Relaxed structures from a DFT study of CH3C(CH3)NCH adsorbed on Si-terminated CoSi2(111)

They can include metastable forms and reference structures, such as a clean host or a free molecule. Learned potentials proposed many of the starting structures, and made any amorphous part.

A slab (C4Co36H7NSi72), relaxed in rev-vdW-DF2 with the first 54 atoms held:
120
Lattice="11.3475 0 0 -5.6737 9.8272 0 0 0 30" pbc="T T F"
Si 0 2.184 6
Si 3.783 2.184 6
Si 7.565 2.184 6
Si -1.891 5.46 6
Si 1.891 5.46 6
Si 5.674 5.46 6
Si -3.782 8.735 6
Si 0 8.735 6
Si 3.783 8.735 6
Co 1.891 1.092 6.772
Co 5.674 1.092 6.772
Co 9.456 1.092 6.772
Co 0 4.368 6.772
Co 3.783 4.368 6.772
Co 7.565 4.368 6.772
Co -1.891 7.643 6.772
Co 1.891 7.643 6.772
Co 5.674 7.643 6.772
Si 0 0 7.544
Si 3.783 0 7.544
Si 7.565 0 7.544
Si -1.891 3.276 7.544
Si 1.891 3.276 7.544
Si 5.674 3.276 7.544
Si -3.783 6.552 7.544
Si 0 6.552 7.544
Si 3.783 6.552 7.544
Si 1.891 1.092 9.088
Si 5.674 1.092 9.088
Si 9.456 1.092 9.088
Si 0 4.368 9.088
Si 3.783 4.368 9.088
Si 7.565 4.368 9.088
Si -1.891 7.643 9.088
Si 1.891 7.643 9.088
Si 5.674 7.643 9.088
Co 0 0 9.861
Co 3.783 0 9.861
Co 7.565 0 9.861
Co -1.891 3.276 9.861
Co 1.891 3.276 9.861
Co 5.674 3.276 9.861
Co -3.783 6.552 9.861
Co 0 6.552 9.861
Co 3.783 6.552 9.861
Si 0 2.184 10.633
Si 3.783 2.184 10.633
Si 7.565 2.184 10.633
Si -1.891 5.46 10.633
Si 1.891 5.46 10.633
Si 5.674 5.46 10.633
Si -3.782 8.735 10.633
Si 0 8.735 10.633
Si 3.783 8.735 10.633
Si -1.845 3.248 12.194
Si 1.92 3.259 12.194
Si 5.707 3.254 12.191
Si -3.746 6.533 12.194
Si 0.027 6.532 12.182
Si 3.81 6.536 12.194
Si -5.648 9.819 12.194
Si -1.866 9.809 12.185
Si 1.919 9.806 12.192
Co 3.807 2.168 12.941
Co 7.603 2.167 12.933
Co -1.856 5.425 12.934
Co 1.914 5.447 12.942
Co 5.701 5.443 12.936
Co -3.768 8.729 12.931
Co 0.026 8.717 12.943
Co 3.809 8.723 12.941
Co 0.042 2.168 12.958
Si 1.927 1.073 13.744
Si 5.699 1.075 13.687
Si 9.488 1.082 13.722
Si 0.03 4.357 13.736
Si 3.802 4.355 13.708
Si 7.591 4.351 13.709
Si -1.877 7.625 13.681
Si 1.911 7.632 13.706
Si 5.695 7.633 13.713
Si 7.604 2.168 15.247
Si -1.851 5.425 15.247
Si 5.682 5.438 15.243
Si -3.768 8.721 15.248
Si 0.062 2.187 15.281
Si 3.81 2.188 15.255
Si 1.937 5.44 15.251
Si -0.016 8.698 15.252
Si 3.793 8.727 15.257
Co 5.705 1.083 15.97
Co 9.506 1.09 16.028
Co 7.592 4.343 16.017
Co 3.808 4.357 16.02
Co -1.964 7.579 15.981
Co 1.888 7.632 16.007
Co 5.679 7.643 16.023
Co 1.961 1.053 16.074
Co 0.038 4.403 16.061
Si 7.506 6.501 16.638
Si 7.591 0.002 16.659
Si -1.863 3.272 16.693
Si 1.913 3.26 16.719
Si 5.699 3.254 16.682
Si 3.786 6.556 16.687
Si -5.649 9.824 16.709
Si -1.802 9.787 16.745
Si 0.029 6.603 16.829
C -1.331 7.445 17.892
N -1.345 8.819 18.326
H -1.79 6.765 18.627
H 4.246 1.46 18.984
C -1.272 9.219 19.568
C 4.208 0.833 19.886
H 3.225 0.989 20.366
H -0.227 7.527 20.365
H 4.975 1.174 20.598
C -1.021 8.232 20.658
H -1.925 7.628 20.852
H -0.744 8.738 21.591

A slab (C4Co36H7NSi72), relaxed in rev-vdW-DF2 with the first 54 atoms held:
120
Lattice="11.3475 0 0 -5.6737 9.8272 0 0 0 30" pbc="T T F"
Si 0 2.184 6
Si 3.783 2.184 6
Si 7.565 2.184 6
Si -1.891 5.46 6
Si 1.891 5.46 6
Si 5.674 5.46 6
Si -3.782 8.735 6
Si 0 8.735 6
Si 3.783 8.735 6
Co 1.891 1.092 6.772
Co 5.674 1.092 6.772
Co 9.456 1.092 6.772
Co 0 4.368 6.772
Co 3.783 4.368 6.772
Co 7.565 4.368 6.772
Co -1.891 7.643 6.772
Co 1.891 7.643 6.772
Co 5.674 7.643 6.772
Si 0 0 7.544
Si 3.783 0 7.544
Si 7.565 0 7.544
Si -1.891 3.276 7.544
Si 1.891 3.276 7.544
Si 5.674 3.276 7.544
Si -3.783 6.552 7.544
Si 0 6.552 7.544
Si 3.783 6.552 7.544
Si 1.891 1.092 9.088
Si 5.674 1.092 9.088
Si 9.456 1.092 9.088
Si 0 4.368 9.088
Si 3.783 4.368 9.088
Si 7.565 4.368 9.088
Si -1.891 7.643 9.088
Si 1.891 7.643 9.088
Si 5.674 7.643 9.088
Co 0 0 9.861
Co 3.783 0 9.861
Co 7.565 0 9.861
Co -1.891 3.276 9.861
Co 1.891 3.276 9.861
Co 5.674 3.276 9.861
Co -3.783 6.552 9.861
Co 0 6.552 9.861
Co 3.783 6.552 9.861
Si 0 2.184 10.633
Si 3.783 2.184 10.633
Si 7.565 2.184 10.633
Si -1.891 5.46 10.633
Si 1.891 5.46 10.633
Si 5.674 5.46 10.633
Si -3.782 8.735 10.633
Si 0 8.735 10.633
Si 3.783 8.735 10.633
Si -1.861 3.263 12.183
Si 1.92 3.26 12.194
Si 5.701 3.264 12.185
Si -3.749 6.53 12.194
Si 0.047 6.527 12.194
Si 3.802 6.534 12.194
Si -5.647 9.812 12.194
Si -1.856 9.81 12.191
Si 1.923 9.814 12.192
Co 0.022 2.171 12.942
Co 3.808 2.172 12.941
Co 7.593 2.172 12.943
Co -1.843 5.447 12.933
Co 5.685 5.451 12.93
Co -3.755 8.722 12.936
Co 0.033 8.712 12.933
Co 3.806 8.719 12.941
Co 1.925 5.432 12.958
Si 1.912 1.082 13.708
Si 5.701 1.08 13.688
Si 9.475 1.081 13.706
Si 0.023 4.348 13.736
Si 3.816 4.348 13.743
Si 7.588 4.366 13.68
Si -1.865 7.63 13.709
Si 1.915 7.622 13.722
Si 5.693 7.631 13.713
Si -1.841 5.444 15.246
Si 5.693 5.456 15.247
Si -3.76 8.741 15.243
Si 0.033 8.712 15.247
Si 0.039 2.155 15.251
Si 3.792 2.159 15.255
Si 7.588 2.218 15.252
Si 1.918 5.406 15.281
Si 3.794 8.732 15.257
Co 1.912 1.077 16.021
Co 5.697 1.072 15.971
Co 9.463 1.103 16.007
Co 7.584 4.465 15.98
Co -1.857 7.634 16.017
Co 1.917 7.604 16.029
Co 5.676 7.641 16.023
Co -0.013 4.319 16.061
Co 3.85 4.328 16.073
Si -3.769 6.63 16.638
Si 5.752 3.221 16.744
Si 1.915 3.267 16.719
Si 0.017 6.531 16.693
Si 3.797 6.533 16.709
Si -1.86 9.818 16.683
Si 1.901 9.806 16.66
Si 5.671 9.823 16.687
Si 9.424 3.227 16.83
C 8.017 3.989 17.892
N 6.816 3.321 18.326
H 8.379 4.727 18.624
H 4.637 2.159 18.988
C 6.496 3.079 19.57
C 5.147 2.536 19.886
H 4.512 3.324 20.33
H 8.477 3.032 20.383
H 5.224 1.726 20.627
C 7.468 3.373 20.663
H 7.539 4.461 20.839
H 7.161 2.896 21.602

A slab (C4Co36H7NSi72), relaxed in rev-vdW-DF2 with the first 54 atoms held:
120
Lattice="11.3475 0 0 -5.6737 9.8272 0 0 0 30" pbc="T T F"
Si 0 2.184 6
Si 3.783 2.184 6
Si 7.565 2.184 6
Si -1.891 5.46 6
Si 1.891 5.46 6
Si 5.674 5.46 6
Si -3.782 8.735 6
Si 0 8.735 6
Si 3.783 8.735 6
Co 1.891 1.092 6.772
Co 5.674 1.092 6.772
Co 9.456 1.092 6.772
Co 0 4.368 6.772
Co 3.783 4.368 6.772
Co 7.565 4.368 6.772
Co -1.891 7.643 6.772
Co 1.891 7.643 6.772
Co 5.674 7.643 6.772
Si 0 0 7.544
Si 3.783 0 7.544
Si 7.565 0 7.544
Si -1.891 3.276 7.544
Si 1.891 3.276 7.544
Si 5.674 3.276 7.544
Si -3.783 6.552 7.544
Si 0 6.552 7.544
Si 3.783 6.552 7.544
Si 1.891 1.092 9.088
Si 5.674 1.092 9.088
Si 9.456 1.092 9.088
Si 0 4.368 9.088
Si 3.783 4.368 9.088
Si 7.565 4.368 9.088
Si -1.891 7.643 9.088
Si 1.891 7.643 9.088
Si 5.674 7.643 9.088
Co 0 0 9.861
Co 3.783 0 9.861
Co 7.565 0 9.861
Co -1.891 3.276 9.861
Co 1.891 3.276 9.861
Co 5.674 3.276 9.861
Co -3.783 6.552 9.861
Co 0 6.552 9.861
Co 3.783 6.552 9.861
Si 0 2.184 10.633
Si 3.783 2.184 10.633
Si 7.565 2.184 10.633
Si -1.891 5.46 10.633
Si 1.891 5.46 10.633
Si 5.674 5.46 10.633
Si -3.782 8.735 10.633
Si 0 8.735 10.633
Si 3.783 8.735 10.633
Si -1.866 3.258 12.186
Si 1.916 3.271 12.191
Si 5.697 3.257 12.187
Si -3.759 6.534 12.185
Si 0.035 6.539 12.197
Si 3.801 6.537 12.182
Si -1.853 9.796 12.193
Si 1.916 9.803 12.183
Si 5.688 9.799 12.193
Co 0.026 2.168 12.93
Co 3.799 2.161 12.914
Co 7.587 2.167 12.945
Co -1.871 5.445 12.933
Co 5.695 5.445 12.938
Co -3.757 8.716 12.933
Co 1.918 5.452 12.958
Co 0.038 8.714 12.97
Co 3.791 8.711 12.968
Si 1.909 1.075 13.697
Si 5.69 1.08 13.692
Si 9.475 1.079 13.68
Si 0.021 4.359 13.7
Si 3.804 4.352 13.692
Si 7.585 4.361 13.691
Si -1.868 7.631 13.707
Si 5.687 7.63 13.694
Si 1.908 7.622 13.779
Si 0.02 2.178 15.237
Si 3.791 2.166 15.215
Si 7.573 2.207 15.25
Si -1.88 5.447 15.239
Si 5.699 5.435 15.246
Si -3.765 8.72 15.242
Si 1.931 5.466 15.287
Si 0.048 8.718 15.296
Si 3.764 8.701 15.281
Co 1.908 1.08 16.003
Co 5.662 1.096 15.984
Co 9.471 1.087 15.964
Co 3.802 4.329 15.982
Co 0.027 4.354 16.001
Co 7.586 4.371 16.004
Co -1.875 7.645 16.014
Co 5.677 7.633 15.986
Co 1.905 7.601 16.167
Si -5.653 9.826 16.614
Si 3.778 0.003 16.669
Si 7.536 0.143 16.705
Si 1.909 3.247 16.655
Si -1.871 3.276 16.659
Si 5.683 3.269 16.664
Si -0.062 6.503 16.653
Si -3.774 6.556 16.674
Si 3.898 6.441 16.785
N 2.432 7.943 18.026
C 2.397 9.211 18.337
H 1.683 5.433 18.596
C 3.296 6.915 18.633
H 4.925 8.271 19.149
C 2.469 5.806 19.267
H 2.845 9.61 19.257
H 3.116 4.959 19.537
C 4.347 7.446 19.589
H 5.05 6.635 19.834
H 1.983 6.187 20.183
H 3.891 7.79 20.534

A slab (C4Co36H7NSi72), relaxed in rev-vdW-DF2 with the first 54 atoms held:
120
Lattice="11.3475 0 0 -5.6737 9.8272 0 0 0 30" pbc="T T F"
Si 0 2.184 6
Si 3.783 2.184 6
Si 7.565 2.184 6
Si -1.891 5.46 6
Si 1.891 5.46 6
Si 5.674 5.46 6
Si -3.782 8.735 6
Si 0 8.735 6
Si 3.783 8.735 6
Co 1.891 1.092 6.772
Co 5.674 1.092 6.772
Co 9.456 1.092 6.772
Co 0 4.368 6.772
Co 3.783 4.368 6.772
Co 7.565 4.368 6.772
Co -1.891 7.643 6.772
Co 1.891 7.643 6.772
Co 5.674 7.643 6.772
Si 0 0 7.544
Si 3.783 0 7.544
Si 7.565 0 7.544
Si -1.891 3.276 7.544
Si 1.891 3.276 7.544
Si 5.674 3.276 7.544
Si -3.783 6.552 7.544
Si 0 6.552 7.544
Si 3.783 6.552 7.544
Si 1.891 1.092 9.088
Si 5.674 1.092 9.088
Si 9.456 1.092 9.088
Si 0 4.368 9.088
Si 3.783 4.368 9.088
Si 7.565 4.368 9.088
Si -1.891 7.643 9.088
Si 1.891 7.643 9.088
Si 5.674 7.643 9.088
Co 0 0 9.861
Co 3.783 0 9.861
Co 7.565 0 9.861
Co -1.891 3.276 9.861
Co 1.891 3.276 9.861
Co 5.674 3.276 9.861
Co -3.783 6.552 9.861
Co 0 6.552 9.861
Co 3.783 6.552 9.861
Si 0 2.184 10.633
Si 3.783 2.184 10.633
Si 7.565 2.184 10.633
Si -1.891 5.46 10.633
Si 1.891 5.46 10.633
Si 5.674 5.46 10.633
Si -3.782 8.735 10.633
Si 0 8.735 10.633
Si 3.783 8.735 10.633
Si -1.854 3.258 12.193
Si 1.922 3.261 12.183
Si 5.709 3.264 12.185
Si -3.737 6.531 12.195
Si 0.018 6.526 12.193
Si 3.812 6.529 12.194
Si -5.637 9.808 12.193
Si -1.858 9.813 12.193
Si 1.922 9.81 12.192
Co 0.035 2.167 12.945
Co 3.811 2.172 12.942
Co 7.598 2.173 12.938
Co 1.901 5.444 12.936
Co 5.72 5.451 12.928
Co -3.748 8.716 12.94
Co 0.027 8.712 12.933
Co 3.811 8.72 12.937
Co -1.866 5.431 12.958
Si 1.92 1.078 13.706
Si 5.695 1.079 13.684
Si 9.481 1.081 13.71
Si 0.023 4.345 13.736
Si 7.579 4.348 13.743
Si 3.809 4.365 13.68
Si -1.867 7.621 13.721
Si 1.912 7.626 13.71
Si 5.702 7.631 13.714
Si 1.889 5.443 15.249
Si 5.704 5.454 15.247
Si 0.02 8.71 15.247
Si 3.812 8.739 15.245
Si 0.01 2.153 15.253
Si 3.808 2.215 15.251
Si 7.605 2.158 15.253
Si -1.869 5.403 15.282
Si -3.742 8.729 15.257
Co 1.929 1.098 16.006
Co 5.696 1.071 15.966
Co 9.481 1.075 16.022
Co 3.809 4.464 15.98
Co -1.867 7.601 16.027
Co 1.905 7.631 16.018
Co 5.72 7.641 16.025
Co 0.059 4.316 16.062
Co 7.546 4.326 16.071
Si 3.811 6.627 16.638
Si 5.634 3.222 16.74
Si -1.88 3.265 16.719
Si -3.761 6.529 16.702
Si 0.021 6.529 16.698
Si -5.638 9.823 16.687
Si -1.863 9.805 16.657
Si 1.894 9.815 16.682
Si 1.96 3.221 16.829
C 3.368 3.981 17.889
N 4.566 3.305 18.323
H 3.009 4.718 18.624
H 6.773 2.2 18.985
C 4.869 3.03 19.563
C 6.21 2.475 19.888
H 2.873 2.965 20.341
H 6.804 3.217 20.45
H 6.108 1.588 20.534
C 3.88 3.289 20.65
H 3.812 4.37 20.865
H 4.169 2.777 21.575

A slab (C4Co36H7NSi72), relaxed in rev-vdW-DF2 with the first 54 atoms held:
120
Lattice="11.3475 0 0 -5.6737 9.8272 0 0 0 30" pbc="T T F"
Si 0 2.184 6
Si 3.783 2.184 6
Si 7.565 2.184 6
Si -1.891 5.46 6
Si 1.891 5.46 6
Si 5.674 5.46 6
Si -3.782 8.735 6
Si 0 8.735 6
Si 3.783 8.735 6
Co 1.891 1.092 6.772
Co 5.674 1.092 6.772
Co 9.456 1.092 6.772
Co 0 4.368 6.772
Co 3.783 4.368 6.772
Co 7.565 4.368 6.772
Co -1.891 7.643 6.772
Co 1.891 7.643 6.772
Co 5.674 7.643 6.772
Si 0 0 7.544
Si 3.783 0 7.544
Si 7.565 0 7.544
Si -1.891 3.276 7.544
Si 1.891 3.276 7.544
Si 5.674 3.276 7.544
Si -3.783 6.552 7.544
Si 0 6.552 7.544
Si 3.783 6.552 7.544
Si 1.891 1.092 9.088
Si 5.674 1.092 9.088
Si 9.456 1.092 9.088
Si 0 4.368 9.088
Si 3.783 4.368 9.088
Si 7.565 4.368 9.088
Si -1.891 7.643 9.088
Si 1.891 7.643 9.088
Si 5.674 7.643 9.088
Co 0 0 9.861
Co 3.783 0 9.861
Co 7.565 0 9.861
Co -1.891 3.276 9.861
Co 1.891 3.276 9.861
Co 5.674 3.276 9.861
Co -3.783 6.552 9.861
Co 0 6.552 9.861
Co 3.783 6.552 9.861
Si 0 2.184 10.633
Si 3.783 2.184 10.633
Si 7.565 2.184 10.633
Si -1.891 5.46 10.633
Si 1.891 5.46 10.633
Si 5.674 5.46 10.633
Si -3.782 8.735 10.633
Si 0 8.735 10.633
Si 3.783 8.735 10.633
Si -1.863 3.262 12.185
Si 1.922 3.261 12.182
Si 5.702 3.258 12.194
Si -3.762 6.532 12.194
Si 0.034 6.528 12.195
Si 3.829 6.524 12.194
Si -5.642 9.813 12.192
Si -1.865 9.81 12.194
Si 1.926 9.808 12.191
Co 0.029 2.171 12.943
Co 3.805 2.17 12.942
Co 7.59 2.17 12.941
Co -1.879 5.449 12.931
Co 1.939 5.445 12.934
Co -3.759 8.717 12.941
Co 0.028 8.72 12.936
Co 3.816 8.71 12.933
Co 5.708 5.43 12.958
Si 1.91 1.079 13.705
Si 5.694 1.081 13.708
Si 9.483 1.078 13.685
Si 3.806 4.346 13.735
Si 7.599 4.346 13.745
Si 0.023 4.364 13.682
Si -1.872 7.629 13.713
Si 1.918 7.628 13.709
Si 5.698 7.62 13.722
Si 1.94 5.441 15.248
Si -1.872 5.454 15.249
Si 0.022 8.738 15.243
Si 3.815 8.708 15.247
Si 0.023 2.215 15.251
Si 3.822 2.152 15.25
Si 7.575 2.157 15.255
Si 5.702 5.403 15.281
Si -3.771 8.729 15.257
Co 1.898 1.099 16.006
Co 5.695 1.075 16.02
Co 9.479 1.069 15.967
Co 0.019 4.461 15.985
Co -1.889 7.639 16.023
Co 1.925 7.63 16.017
Co 5.7 7.601 16.028
Co 3.771 4.316 16.06
Co 7.633 4.325 16.076
Si 0.013 6.626 16.639
Si -1.814 3.218 16.747
Si 5.698 3.264 16.719
Si -3.768 6.532 16.709
Si 3.799 6.528 16.693
Si -1.894 9.821 16.686
Si 1.922 9.815 16.68
Si 5.684 9.803 16.658
Si 1.864 3.223 16.827
C 0.45 3.968 17.891
N -0.739 3.273 18.324
H 0.802 4.7 18.634
H 8.403 2.172 18.993
C -1.003 2.926 19.554
C 9.015 2.347 19.889
H 1.016 2.806 20.254
H 9.143 1.395 20.429
H 8.463 3.027 20.56
C 0.023 3.115 20.619
H 0.106 4.181 20.896
H -0.236 2.549 21.521
